Relaxed crystal structures

LiLu2S3 (Immm), relaxed in r2SCAN:
{"group": "Immm", "cell": {"a": 3.771, "b": 5.339, "c": 11.379}, "sites": [["Li", "2a", 0, 0, 0], ["Lu", "4i", 0, 0, 0.336], ["S", "2d", 0.5, 0, 0.5], ["S", "4j", 0.5, 0, 0.1652]]}

LiLuSn2 (Cmcm), relaxed in r2SCAN:
{"group": "Cmcm", "cell": {"a": 4.396, "b": 19.379, "c": 4.276}, "sites": [["Lu", "4c", 0, 0.1116, 0.25], ["Li", "4c", 0, 0.3273, 0.25], ["Sn", "4c", 0, 0.453, 0.25], ["Sn", "4c", 0, 0.7513, 0.25]]}

LiLuHg2 (Fm-3m), relaxed in r2SCAN:
{"group": "Fm-3m", "cell": {"a": 6.945}, "sites": [["Lu", "4a", 0, 0, 0], ["Li", "4b", 0.5, 0.5, 0.5], ["Hg", "8c", 0.25, 0.25, 0.25]]}

LiLuTl2 (Fm-3m), relaxed in r2SCAN:
{"group": "Fm-3m", "cell": {"a": 7.2}, "sites": [["Lu", "4a", 0, 0, 0], ["Li", "4b", 0.5, 0.5, 0.5], ["Tl", "8c", 0.25, 0.25, 0.25]]}

LiLuTl6 (Fm-3m), relaxed in r2SCAN:
{"group": "Fm-3m", "cell": {"a": 9.412}, "sites": [["Lu", "4a", 0, 0, 0], ["Li", "4b", 0.5, 0.5, 0.5], ["Tl", "24d", 0, 0.25, 0.25]]}

LiLuPt2 (Fm-3m), relaxed in r2SCAN:
{"group": "Fm-3m", "cell": {"a": 6.474}, "sites": [["Lu", "4a", 0, 0, 0], ["Li", "4b", 0.5, 0.5, 0.5], ["Pt", "8c", 0.25, 0.25, 0.25]]}

LiLuTl2 (P4/mmm), relaxed in r2SCAN:
{"group": "P4/mmm", "cell": {"a": 3.556, "c": 7.224}, "sites": [["Lu", "1a", 0, 0, 0], ["Li", "1b", 0, 0, 0.5], ["Tl", "2h", 0.5, 0.5, 0.2765]]}

LiLuTl2 (P4/mmm), relaxed in r2SCAN:
{"group": "P4/mmm", "cell": {"a": 4.981, "c": 3.781}, "sites": [["Lu", "1a", 0, 0, 0], ["Li", "1c", 0.5, 0.5, 0], ["Tl", "2e", 0, 0.5, 0.5]]}

LiLuHg6 (P-6m2), relaxed in r2SCAN:
{"group": "P-6m2", "cell": {"a": 6.471, "c": 4.884}, "sites": [["Lu", "1c", "1/3", "2/3", 0], ["Li", "1f", "2/3", "1/3", 0.5], ["Hg", "3j", 0.8286, 0.1714, 0], ["Hg", "3k", 0.1654, 0.8346, 0.5]]}

LiLuTl2 (I4/mmm), relaxed in r2SCAN:
{"group": "I4/mmm", "cell": {"a": 5.018, "c": 14.887}, "sites": [["Lu", "4e", 0, 0, 0.1249], ["Li", "4e", 0, 0, 0.3688], ["Tl", "4c", 0, 0.5, 0], ["Tl", "4d", 0, 0.5, 0.25]]}

LiLuTl2 (F-43m), relaxed in r2SCAN:
{"group": "F-43m", "cell": {"a": 7.304}, "sites": [["Tl", "4a", 0, 0, 0], ["Tl", "4c", 0.25, 0.25, 0.25], ["Lu", "4b", 0.5, 0.5, 0.5], ["Li", "4d", 0.75, 0.75, 0.75]]}
